Relaxed point defects in Zr3PbO (Cmcm)

Each is one defect in a periodic cell, named by the atoms that it adds and removes. Nearby atoms may have rearranged, and its site needn't be the most stable one. Unless it was free, the lattice is the bulk crystal's, which may come from another functional.

One interstitial He atom (HeO10Pb10Zr30), relaxed in r2SCAN with the lattice free:
51
Lattice="0 0.1102 9.0353 8.9815 -5.8026 -0.0699 8.9815 5.8026 0.0699" pbc="T T T"
O 3.594 -0.013 0.015
O 7.199 -0.007 0.031
O 14.368 -0.007 0.031
O 10.783 0.002 0.071
O 8.992 5.789 0.084
Zr 5.395 -1.45 0.338
Zr 8.998 -1.455 0.337
Zr 12.569 -1.455 0.337
Zr 7.19 4.352 0.408
Zr 10.783 4.352 0.373
Zr 8.998 -5.307 2.177
Pb 7.191 -2.891 2.233
Zr 3.587 0.496 2.247
Zr 7.176 0.525 2.248
Zr 14.391 0.524 2.248
Pb 10.783 -2.878 2.286
Zr 10.783 0.46 2.336
Pb 5.394 2.912 2.303
Pb 9.006 2.913 2.291
Pb 12.561 2.913 2.291
Zr 5.357 -1.441 4.124
Zr 8.805 -1.326 4.143
Zr 12.762 -1.326 4.143
Zr 7.229 4.362 4.194
Zr 10.783 4.37 4.197
O 3.659 0.021 4.528
O 17.908 0.021 4.528
O 7.105 0.06 4.525
O 14.462 0.06 4.525
O 10.783 0.13 4.612
He 10.783 -1.954 4.828
Zr 10.783 -4.55 4.895
Zr 7.178 -4.283 4.851
Zr 5.408 1.52 4.921
Zr 8.959 1.525 4.932
Zr 12.608 1.525 4.932
Pb 9.016 -2.836 6.743
Pb 12.551 -2.836 6.743
Pb 5.419 -2.833 6.76
Zr 3.606 -0.446 6.823
Zr 7.192 -0.386 6.824
Zr 14.375 -0.386 6.824
Pb 10.783 2.95 6.825
Pb 7.167 2.969 6.83
Zr 10.783 -0.316 6.855
Zr 8.98 5.357 6.893
Zr 7.214 -4.267 8.656
Zr 10.783 -4.25 8.697
Zr 5.372 1.536 8.726
Zr 8.985 1.555 8.739
Zr 12.582 1.555 8.739

One interstitial H atom (HO14Pb14Zr42), relaxed in r2SCAN with the lattice free:
71
Lattice="0 0 9.0749 12.4868 5.773 0 24.9736 23.0922 0" pbc="T T T"
O 8.899 5.783 0
O 14.25 11.556 0
O 19.57 17.328 0
O 28.552 23.101 0
Zr 7.114 4.341 0.326
Zr 12.463 10.118 0.312
Zr 16.035 10.114 0.326
Zr 21.382 15.898 0.299
Zr 26.741 21.671 0.299
Zr 35.659 27.437 0.312
Zr 17.818 15.84 0.382
Pb 5.331 2.917 2.264
Zr 8.901 6.25 2.264
Zr 12.469 6.265 2.264
Pb 10.677 8.704 2.264
Pb 14.245 8.702 2.264
Zr 14.248 12.023 2.264
Zr 17.818 12.067 2.264
Pb 15.999 14.458 2.264
Pb 19.637 14.458 2.264
Zr 19.599 17.813 2.264
Zr 23.166 17.811 2.264
Pb 24.959 20.25 2.264
Zr 28.523 23.586 2.264
Pb 33.877 26.021 2.264
Zr 17.818 15.84 4.147
Zr 7.114 4.341 4.203
Zr 12.463 10.118 4.217
Zr 16.035 10.114 4.203
Zr 21.382 15.898 4.23
Zr 26.741 21.671 4.23
Zr 35.659 27.437 4.217
O 8.899 5.783 4.529
O 12.464 5.784 4.533
O 14.25 11.556 4.529
O 17.818 11.557 4.533
O 19.57 17.328 4.529
O 23.171 17.33 4.533
O 28.552 23.101 4.529
Zr 1.759 1.447 4.84
Zr 10.682 7.221 4.846
Zr 21.39 18.766 4.84
Zr 24.953 18.767 4.846
Zr 16.043 13.001 4.86
Zr 19.592 13.001 4.86
Zr 30.305 24.578 4.897
Pb 3.508 2.901 6.802
Zr 8.905 5.324 6.802
Pb 12.468 8.638 6.802
Zr 14.243 11.097 6.802
Zr 17.818 11.06 6.802
Pb 17.818 14.446 6.802
Pb 21.391 14.4 6.802
Zr 19.636 16.845 6.802
Zr 23.169 16.85 6.802
Pb 23.168 20.184 6.802
Pb 26.731 20.173 6.802
Zr 24.953 22.623 6.802
Zr 28.487 22.618 6.802
H 30.305 23.627 6.802
Pb 32.128 25.993 6.802
Zr 16.043 13.001 8.744
Zr 19.592 13.001 8.744
Zr 30.305 24.578 8.707
Zr 1.759 1.447 8.764
Zr 10.682 7.221 8.758
Zr 21.39 18.766 8.764
Zr 24.953 18.767 8.758
O 12.464 5.784 9.071
O 17.818 11.557 9.071
O 23.171 17.33 9.071

One interstitial C atom (CO14Pb14Zr42), relaxed in r2SCAN with the lattice free:
71
Lattice="-0.0051 -0.0244 9.0613 12.3877 5.8642 -0.0212 24.772 23.4639 -0.0719" pbc="T T T"
O 8.828 5.873 0.021
O 14.102 11.742 0.002
O 17.667 11.753 0.001
O 19.339 17.546 -0.05
O 22.944 17.59 -0.02
C 28.297 23.426 -0.029
O 24.805 23.455 -0.028
Zr 12.347 10.28 0.342
Zr 21.211 16.135 0.312
Zr 35.355 27.875 0.298
Zr 7.047 4.438 0.385
Zr 15.895 10.303 0.379
Zr 26.52 21.994 0.352
Zr 17.624 16.063 0.464
Pb 5.282 2.916 2.237
Pb 33.571 26.355 2.207
Zr 8.836 6.302 2.291
Zr 12.365 6.311 2.297
Pb 10.599 8.779 2.261
Pb 14.121 8.762 2.254
Zr 14.095 12.173 2.269
Zr 17.672 12.257 2.26
Pb 15.83 14.594 2.279
Pb 19.499 14.617 2.255
Zr 19.393 18.022 2.261
Zr 22.936 18.044 2.25
Pb 24.704 20.5 2.254
Zr 28.301 23.923 2.25
Zr 15.917 10.255 4.137
Zr 17.665 16.038 4.071
Zr 7.016 4.39 4.171
Zr 12.356 10.25 4.189
Zr 21.228 16.111 4.191
Zr 26.487 21.988 4.165
Zr 35.332 27.838 4.16
O 8.821 5.853 4.546
O 14.106 11.72 4.525
O 17.658 11.734 4.507
O 22.958 17.574 4.51
O 28.342 23.401 4.535
O 37.136 29.298 4.488
O 19.361 17.537 4.552
Zr 10.634 7.293 4.836
Zr 24.68 19.025 4.837
Zr 30.047 25.03 4.828
Zr 1.789 1.427 4.948
Zr 15.87 13.182 4.889
Zr 19.458 13.201 4.881
Zr 21.131 19.026 4.874
O 30.077 23.943 6.672
Pb 3.476 3.071 6.816
Zr 8.857 5.432 6.808
Pb 12.36 8.791 6.796
Zr 14.071 11.291 6.794
Zr 17.672 11.311 6.786
Pb 17.658 14.618 6.804
Pb 21.285 14.586 6.788
Zr 19.489 16.964 6.77
Zr 22.949 17.121 6.773
Pb 22.928 20.506 6.784
Pb 26.443 20.463 6.79
Zr 28.256 22.857 6.8
Zr 24.735 22.957 6.764
Pb 31.846 26.516 6.753
Zr 29.981 24.901 8.613
Zr 1.798 1.432 8.685
Zr 15.871 13.162 8.706
Zr 19.466 13.179 8.694
Zr 21.121 19.003 8.666
Zr 24.676 19.005 8.726
Zr 10.634 7.262 8.76

One interstitial B atom (BO14Pb14Zr42), relaxed in r2SCAN with the lattice free:
71
Lattice="-0.0055 -0.0657 9.0582 12.5209 5.823 -0.0478 25.0381 23.2995 -0.1772" pbc="T T T"
O 14.254 11.66 -0.055
O 17.86 11.661 -0.066
O 19.547 17.428 -0.114
O 23.189 17.47 -0.096
O 25.071 23.294 -0.133
B 28.591 23.269 -0.115
O 8.924 5.83 -0.011
Zr 21.437 16.03 0.234
Zr 35.737 27.685 0.17
Zr 12.468 10.22 0.29
Zr 16.056 10.247 0.342
Zr 26.76 21.812 0.27
Zr 7.134 4.415 0.36
Zr 17.859 15.933 0.412
Pb 33.937 26.191 2.09
Pb 5.343 2.921 2.217
Pb 10.707 8.731 2.216
Pb 14.26 8.728 2.211
Zr 14.247 12.1 2.222
Zr 17.863 12.17 2.203
Pb 16.006 14.512 2.206
Pb 19.721 14.513 2.194
Zr 19.611 17.909 2.193
Zr 23.184 17.922 2.176
Pb 24.96 20.364 2.172
Zr 28.602 23.793 2.2
Zr 8.932 6.25 2.267
Zr 12.487 6.271 2.278
Zr 17.868 15.908 4.008
Zr 16.082 10.169 4.11
Zr 21.454 15.986 4.14
Zr 26.772 21.819 4.089
Zr 35.719 27.632 4.062
Zr 7.097 4.349 4.172
Zr 12.472 10.177 4.165
O 23.199 17.432 4.428
O 28.652 23.215 4.434
O 37.528 29.072 4.351
O 8.917 5.787 4.515
O 14.262 11.612 4.47
O 17.846 11.628 4.451
O 19.569 17.393 4.471
Zr 24.955 18.855 4.73
Zr 30.379 24.844 4.71
Zr 10.727 7.214 4.779
Zr 16.046 13.064 4.81
Zr 19.66 13.075 4.799
Zr 21.369 18.856 4.76
Zr 1.787 1.386 4.911
O 30.41 23.727 6.528
Zr 24.991 22.753 6.647
Pb 32.211 26.276 6.63
Pb 12.471 8.676 6.746
Zr 14.223 11.153 6.73
Zr 17.862 11.157 6.721
Pb 21.501 14.434 6.719
Pb 17.854 14.464 6.735
Zr 19.701 16.812 6.695
Zr 23.197 16.957 6.688
Pb 23.183 20.303 6.693
Pb 26.733 20.266 6.696
Zr 28.57 22.65 6.662
Pb 3.5 2.986 6.804
Zr 8.951 5.348 6.772
Zr 30.343 24.689 8.468
Zr 16.05 13.012 8.623
Zr 19.669 13.036 8.631
Zr 21.368 18.82 8.594
Zr 24.952 18.824 8.64
Zr 1.771 1.402 8.669
Zr 10.726 7.159 8.722

One interstitial P atom (O14PPb14Zr42), relaxed in r2SCAN with the lattice free:
71
Lattice="-0.0053 0.0492 9.0823 -12.574 5.8193 0.0367 25.1445 -23.2849 -0.1332" pbc="T T T"
Zr 18.037 -18.921 0.133
Zr 7.16 -7.271 0.216
Zr 9.057 -13.073 0.278
Zr 12.59 -13.094 0.299
Zr 3.621 -7.264 0.283
Zr -10.687 4.356 0.331
Zr -1.804 -1.554 0.41
Zr 12.571 -16.908 1.927
Pb 19.808 -20.361 2.129
Zr 16.22 -16.989 2.108
Pb 8.883 -8.77 2.145
Pb 10.799 -14.527 2.218
Pb 14.412 -14.544 2.189
Zr 7.197 -11.211 2.166
Zr 10.807 -11.068 2.181
Pb 5.407 -8.71 2.213
Zr 5.455 -5.363 2.199
Zr 1.855 -5.319 2.207
Pb 0.093 -2.915 2.195
Zr -3.551 0.461 2.205
Pb -8.847 2.893 2.191
Zr -1.875 -1.584 3.988
Zr 18.012 -18.878 4.057
Zr 9.017 -13.049 4.094
Zr 12.602 -13.019 4.075
Zr 7.196 -7.24 4.15
Zr -10.584 4.269 4.117
Zr 3.632 -7.245 4.151
O 16.159 -17.446 4.397
O 7.205 -11.619 4.44
O 10.784 -11.604 4.442
O 1.864 -5.794 4.476
O 5.46 -5.802 4.463
O -3.492 -0.019 4.526
P -12.535 5.811 4.486
Zr 5.403 -10.22 4.76
Zr 8.987 -10.159 4.788
Zr 0.048 -4.369 4.838
Zr 3.666 -4.376 4.771
Zr 23.295 -21.696 4.854
Zr 14.497 -15.888 4.872
Zr -5.303 1.443 4.87
Pb 21.482 -20.203 6.7
Zr 16.227 -17.916 6.691
Pb 12.652 -14.404 6.715
Zr 10.803 -12.067 6.718
Zr 7.173 -12.022 6.717
Pb 7.15 -8.774 6.722
Zr 1.873 -6.259 6.749
Zr 5.44 -6.225 6.741
Pb -1.777 -2.922 6.732
Pb 1.896 -2.938 6.73
Pb 3.702 -8.682 6.786
Zr -3.643 -0.569 6.786
Pb -7.128 2.908 6.772
Zr 0.046 -0.592 6.887
O -1.822 0.498 6.891
Zr 23.343 -21.631 8.547
Zr 14.397 -15.971 8.567
Zr 9.002 -10.142 8.63
Zr 0.048 -4.318 8.644
Zr 5.414 -10.178 8.741
Zr 3.662 -4.361 8.686
Zr -5.327 1.455 8.727
O 16.201 -17.432 8.941
O 7.218 -11.599 8.984
O 10.83 -11.579 9.006
O 1.828 -5.774 9.023
O 5.415 -5.785 9.019
O -3.498 -0.002 9.011
O -0.05 -0.001 8.985

One interstitial N atom (NO14Pb14Zr42), relaxed in r2SCAN with the lattice free:
71
Lattice="-0.0038 -0.0109 9.0697 12.3465 5.8651 -0.0115 24.6903 23.4659 -0.0359" pbc="T T T"
O 8.794 5.871 0.032
O 14.06 11.74 0.019
O 17.603 11.754 0.028
O 22.874 17.589 0.007
N 28.222 23.423 -0.009
O 24.709 23.457 0.009
Zr 21.147 16.132 0.334
Zr 35.234 27.871 0.334
Zr 7.008 4.424 0.394
Zr 12.315 10.269 0.361
Zr 15.852 10.285 0.392
Zr 26.439 22.01 0.355
Zr 17.558 16.066 0.472
Pb 5.262 2.91 2.268
Zr 8.803 6.305 2.298
Zr 12.329 6.312 2.305
Pb 10.566 8.781 2.284
Pb 14.082 8.756 2.279
Zr 14.052 12.163 2.286
Zr 17.609 12.264 2.282
Pb 15.768 14.602 2.298
Pb 19.432 14.627 2.274
Zr 19.324 18.014 2.283
Zr 22.864 18.048 2.277
Pb 24.633 20.509 2.275
Zr 28.215 23.9 2.262
Pb 33.458 26.357 2.252
Zr 17.6 16.04 4.098
Zr 6.994 4.4 4.187
Zr 12.321 10.251 4.213
Zr 15.866 10.266 4.163
Zr 21.157 16.119 4.22
Zr 26.399 22 4.208
Zr 35.216 27.844 4.198
O 14.057 11.731 4.547
O 17.602 11.747 4.531
O 22.886 17.582 4.539
O 37.01 29.308 4.535
O 8.793 5.863 4.559
O 19.29 17.547 4.585
O 28.257 23.412 4.577
Zr 10.601 7.304 4.859
Zr 15.816 13.197 4.909
Zr 19.393 13.214 4.903
Zr 21.062 19.037 4.905
Zr 24.601 19.043 4.863
Zr 29.945 25.024 4.878
Zr 1.789 1.433 4.954
Pb 3.464 3.081 6.827
Zr 8.826 5.446 6.827
Pb 12.331 8.798 6.824
Zr 14.027 11.312 6.819
Zr 17.609 11.331 6.814
Pb 17.598 14.639 6.827
Pb 21.214 14.6 6.817
Zr 19.426 16.985 6.803
Zr 22.879 17.135 6.806
Pb 22.851 20.52 6.816
Pb 26.354 20.48 6.82
Zr 28.148 22.878 6.846
Zr 24.657 22.979 6.807
O 29.967 23.959 6.753
Pb 31.737 26.526 6.801
Zr 1.809 1.434 8.714
Zr 15.816 13.192 8.74
Zr 19.397 13.197 8.727
Zr 21.049 19.022 8.709
Zr 29.879 24.943 8.69
Zr 10.605 7.283 8.788
Zr 24.598 19.024 8.761
O 19.274 17.536 9.037
